Relaxed surfaces of Ag3InPbZn4As6O24 (C2)

Miller indices refer to the conventional cell with roughly a = 12.3 Å, b = 13.0 Å, c = 6.7 Å, beta = 114.0°. A slab's termination, or an adsorbate's site, needn't be the most stable one. Unless it was free, the lattice is the bulk crystal's, which may come from another functional.

A (110) slab (6 Ag, 12 As, 2 In, 48 O, 2 Pb and 8 Zn atoms), relaxed in r2SCAN with the first 42 atoms held:
78
Lattice="6.7725 0 0 2.4427 8.6168 0 0 0 31.5815" pbc="T T F"
O 2.539 5.536 11.421
Ag 4.131 3.647 11.572
Ag 7.527 3.622 11.601
O 5.712 1.682 11.693
O 6.361 5.645 11.729
O 6.401 8.346 12.414
Zn 1.939 0.022 12.719
As 5.35 0.52 12.922
O 2.332 8.049 12.999
As 5.829 5.689 13.331
O 2.346 3.78 13.489
O 5.297 4.101 13.547
In 2.443 5.949 13.551
O 4.488 6.706 13.593
O 7.17 6.113 14.292
O 1.666 1.187 14.356
O 5.241 1.261 14.418
As 1.929 2.776 14.794
Zn 5.335 3.116 15.244
O 7.357 3.421 15.572
O 2.553 5.745 15.713
Ag 6.773 0.105 15.905
O 3.29 2.851 15.869
O 5.257 5.215 16.101
Zn 7.276 5.564 16.34
As 3.866 5.845 16.799
O 7.549 7.368 17.224
O 5.474 2.47 17.301
O 3.974 7.442 17.287
O 1.298 1.866 18.013
Pb 3.386 2.627 18.046
O 7.342 4.514 18.074
O 3.503 4.821 18.145
As 6.773 2.956 18.325
O 3.482 0.515 18.621
As 7.286 8.059 18.721
Zn 3.88 8.558 18.983
O 6.188 0.314 19.231
O 6.203 2.96 19.903
O 6.869 6.934 19.923
Ag 1.689 5.046 20.075
Ag 5.084 5.021 20.104
O 5.012 4.225 7.405
O 7.896 4.272 7.45
Ag 4.802 7.611 7.856
Zn 3.037 4.353 8.049
As 6.439 4.598 8.24
O 1.263 1.036 8.624
O 6.387 6.222 8.735
O 3.215 6.145 8.783
Pb 5.808 1.369 9.365
O 3.671 0.373 9.459
O 3.198 2.998 9.465
O 6.398 3.599 9.673
As 2.432 1.51 9.751
O 8.357 7.793 10.241
As 2.918 6.768 10.314
Zn 6.379 7.206 10.507
O 4.296 7.568 10.852
O 1.877 1.64 11.346
O 3.212 3.078 20.166
O 3.842 6.97 20.215
O 1.507 1.05 20.807
Zn 6.297 1.433 21.308
O 4.223 0.843 21.432
As 2.864 1.871 21.388
As 3.387 7.095 21.862
O 6.435 5.311 22.015
In 6.688 7.397 22.002
O 2.819 5.521 22.113
O 8.766 8.067 22.145
O 2.596 2.587 22.837
O 6.197 2.655 22.782
O 4.708 7.6 22.771
As 6.279 4.203 23.392
Zn 2.889 4.312 23.661
O 4.815 4.565 24.163
O 7.699 4.543 24.253

A (100) slab (6 Ag, 12 As, 2 In, 48 O, 2 Pb and 8 Zn atoms), relaxed in r2SCAN with the first 32 atoms held:
78
Lattice="6.7725 0 0 0 13.1377 0 0 0 27.591" pbc="T T F"
O 1.298 2.844 11.474
O 4.727 10.243 11.465
O 6.203 4.902 12.207
O 2.855 8.227 12.199
O 3.269 5.182 12.352
O 6.676 7.944 12.364
O 3.482 2.207 12.812
O 0.111 10.882 12.787
O 1.531 0.056 12.889
O 5.106 13.097 12.889
O 6.188 2.45 13.407
O 2.814 10.729 13.426
Zn 4.833 11.15 13.383
Zn 1.437 2.005 13.459
As 4.844 1.455 13.583
As 1.423 11.661 13.55
As 2.907 5.092 14.041
As 6.259 8.024 14.008
Zn 2.893 8.574 14.132
O 1.516 4.16 14.165
Zn 6.269 4.581 14.208
O 4.915 9.019 14.184
O 5.996 6.528 14.702
O 2.799 6.625 14.702
O 4.219 4.313 14.804
O 0.848 8.776 14.779
O 4.427 1.375 15.227
O 1.06 11.751 15.239
O 1.475 1.658 15.392
O 4.899 11.471 15.384
O 6.375 3.674 16.126
O 3.031 9.413 16.117
O 4.051 6.682 7.21
O 0.583 6.79 7.292
O 5.513 4.351 7.625
O 2.622 4.338 7.742
O 2.001 9.116 7.681
O 5.883 9.157 7.695
Zn 3.914 8.47 7.838
Zn 0.654 4.987 7.868
As 4.082 5.185 7.933
As 0.548 8.307 7.975
O 4.07 5.396 9.72
O 0.436 8.06 9.743
O 3.94 8.326 9.818
O 0.713 4.918 9.88
O 5.657 2.733 10.451
O 2.037 10.354 10.612
Pb 3.451 3.453 10.822
Ag 5.288 6.721 10.908
As 0.017 3.862 11.013
Ag 1.871 6.574 10.963
As 3.334 9.362 11.016
In 0.071 9.631 11.08
Ag 6.699 0.66 11.211
Ag 4.403 7.228 16.38
In 4.259 3.062 16.511
Ag 2.458 0.005 16.628
As 0.996 2.793 16.575
As 4.313 10.43 16.578
Ag 5.815 0.152 16.683
Pb 0.879 10.022 16.769
O 2.293 3.786 16.979
O 5.445 9.301 17.14
O 3.617 11.487 17.711
O 3.894 1.492 17.848
O 0.39 1.757 17.773
O 0.26 11.964 17.871
As 3.782 1.738 19.616
Zn 3.676 11.556 19.723
As 0.248 11.754 19.658
Zn 0.416 1.901 19.753
O 1.708 10.907 19.849
O 2.329 2.547 19.91
O 5.22 2.588 19.896
O 5.589 10.92 19.966
O 3.747 0.222 20.299
O 0.279 0.113 20.381

A (22-1) slab (9 Ag, 18 As, 3 In, 72 O, 3 Pb and 12 Zn atoms), relaxed in r2SCAN with the first 43 atoms held:
117
Lattice="8.9563 0 0 -4.3735 13.3561 0 0 0 26.8666" pbc="T T F"
Zn 2.605 2.086 11.276
Zn 5.49 0.463 11.358
Ag 1.844 7.91 11.361
O -2.224 11.387 11.519
Zn 4.918 10.261 11.848
O 2.429 5.561 11.869
O 7.301 0.077 12.186
In 4.542 5.906 12.234
O 6.532 6.781 12.241
O -0.519 8.79 12.205
O 4.604 2.04 12.349
O -0.251 4.968 12.503
O 3.471 9.12 12.524
O 0.124 12.446 12.472
O 2.023 0.538 12.665
As -1.53 12.38 12.744
O 1.793 3.15 12.964
As 1.35 4.828 12.956
As -1.735 8.033 13.174
O 4.726 11.682 13.342
Ag 0.942 10.454 13.422
O -2.876 9.222 13.496
As 3.52 12.821 13.621
As 4.831 2.76 13.849
O 4.377 4.405 13.798
O 4.143 6.986 14.086
As 3.369 8.504 14.093
O 1.696 8.427 14.309
O -1.681 11.799 14.311
O 6.396 2.705 14.436
Pb 1.604 1.645 14.546
Ag 7.21 4.99 14.531
O 1.603 5.466 14.491
O -1.052 7.316 14.522
O 8.554 0.764 14.563
O 2.324 12.128 14.608
O 3.747 1.957 14.931
Zn -3.144 10.587 15.019
O 3.982 9.546 15.293
Zn 0.758 7.111 15.424
Zn 3.643 5.488 15.506
Ag -0.003 12.935 15.509
O 0.303 3.056 15.667
O -0.613 6.23 7.349
O 4.314 0.536 7.691
O 8.112 1.72 8.016
O 1.314 3.478 8.031
O 1.803 7.216 7.963
Zn 2.943 8.702 7.992
Zn 6.993 5.13 8.096
O 4.764 8.209 8.062
O 2.43 10.5 8.141
In 6.203 1.067 8.266
O 5.452 4.004 8.321
As 0.168 7.194 8.48
O -0.431 8.789 8.546
O -2.737 13.287 8.481
O -0.614 11.53 8.897
As -1.126 13.173 8.85
As 0.11 2.824 8.96
Ag 2.411 5.158 9.052
O 6.615 6.632 9.393
O -0.944 4.058 9.492
As 5.377 7.746 9.546
O 1.944 12.79 9.627
As 2.382 11.15 9.682
As 5.174 3.544 9.936
O 5.95 2.039 10.085
O 0.311 6.62 10.081
O 3.504 3.492 10.153
Pb -0.893 9.965 10.292
Ag -4.197 13.256 10.263
O 3.574 0.532 10.359
O 0.716 2.014 10.352
O -2.959 9.113 10.396
O 3.935 11.172 10.359
O 4.113 7.072 10.459
O 1.317 10.271 10.701
Zn -1.232 5.56 10.916
O 5.808 4.567 11.13
Zn 7.365 1.85 15.922
O 0.554 10.672 16.144
O 5.491 5.148 16.275
O 2.086 0.455 16.39
O 4.725 11.766 16.364
O 2.759 7.055 16.454
O -2.075 9.883 16.509
In 2.677 10.94 16.468
O 2.652 4.06 16.669
O 5.843 0.891 16.812
As 0.987 4.044 16.94
O 0.235 5.557 16.899
O 0.002 8.123 17.077
As -0.506 9.73 17.079
O 7.197 3.312 17.321
As -3.561 13.037 17.257
O 8.599 0.841 17.48
Ag 3.666 2.123 17.53
As 6.048 4.501 17.73
As 3.113 7.824 17.924
O 2.645 9.443 17.94
O 2.296 12.076 18.246
Ag 5.402 9.853 18.34
As 6.055 0.27 18.402
O 4.732 7.768 18.376
O 0.808 3.399 18.506
O 4.813 3.71 18.624
O -2.888 12.319 18.634
O -0.593 10.232 18.703
Zn -0.763 2.345 18.771
O 6.77 5.548 18.807
Zn -0.969 12.063 18.823
O 4.417 0.238 18.948
Pb -0.212 6.722 18.905
O 2.229 6.961 19.128
Ag 3.53 5.282 19.156
O 6.837 1.256 19.52

A (010) slab (6 Ag, 12 As, 2 In, 48 O, 2 Pb and 8 Zn atoms), relaxed in r2SCAN with the first 31 atoms held:
78
Lattice="6.7725 0 0 -1.8872 11.1533 0 0 0 27.7353" pbc="T T F"
O 3.958 2.418 11.41
O 0.927 8.735 11.41
O -0.111 1.78 11.563
O 4.996 9.374 11.563
Zn 1.939 2.375 11.831
Zn 2.946 8.778 11.831
O 1.874 4.377 12.152
O 3.012 6.777 12.152
As 5.35 2.543 12.343
As -0.464 8.61 12.343
O 5.712 4.232 12.433
O -0.827 6.922 12.433
O 1.666 1.881 13.779
O 3.219 9.272 13.779
O 5.241 1.882 13.875
Ag 0.754 5.557 13.853
Ag 4.131 5.596 13.853
O -0.356 9.272 13.875
Ag 0 0 13.956
O 2.346 4.22 15.195
O 2.539 6.933 15.195
As 1.929 2.576 15.274
As 2.956 8.578 15.274
O 5.297 4.384 15.477
O -0.412 6.769 15.477
Zn 5.335 2.452 15.824
Zn -0.45 8.701 15.824
O 3.29 1.805 16.027
O 1.595 9.349 16.027
O 0.585 2.4 16.269
O 4.301 8.753 16.269
Ag 2.505 1.887 7.013
Ag 2.38 9.267 7.013
O 0.943 3.439 7.133
O 3.942 7.715 7.133
O 0.037 1.341 8.615
O 4.848 9.812 8.615
O 3.84 1.274 8.703
As 0.494 2.955 8.666
As 4.391 8.199 8.666
O 1.046 9.88 8.703
O 5.855 3.809 9.254
O -0.97 7.344 9.254
Zn 3.864 3.104 9.518
Zn 1.021 8.049 9.518
As 3.386 0 9.75
O 1.794 3.172 9.754
O 3.091 7.981 9.754
O 3.726 5.078 10.096
O 1.16 6.075 10.096
In 0 0 10.229
O 2.071 0.413 10.736
Pb -0.944 5.577 10.65
O 2.814 10.74 10.736
As 2.443 5.577 11.13
As -0.944 5.577 16.556
O 5.468 0.434 16.855
In 2.443 5.577 16.914
O -0.583 10.719 16.855
Pb 3.386 0 17.469
O 0.393 5.101 17.488
O 4.492 6.053 17.488
As 0 0 17.951
O 5.21 3.233 17.961
O -0.325 7.92 17.961
O 2.46 3.766 18.101
O 2.425 7.387 18.101
Zn 0.49 3.098 18.166
Zn 4.395 8.055 18.166
O 0.495 1.288 18.88
As 3.826 3.082 18.933
As 1.059 8.071 18.933
O 4.391 9.866 18.88
O 3.496 1.416 19.093
O 1.39 9.738 19.093
O 3.855 3.927 20.367
Ag 2.443 5.577 20.394
O 1.03 7.227 20.367
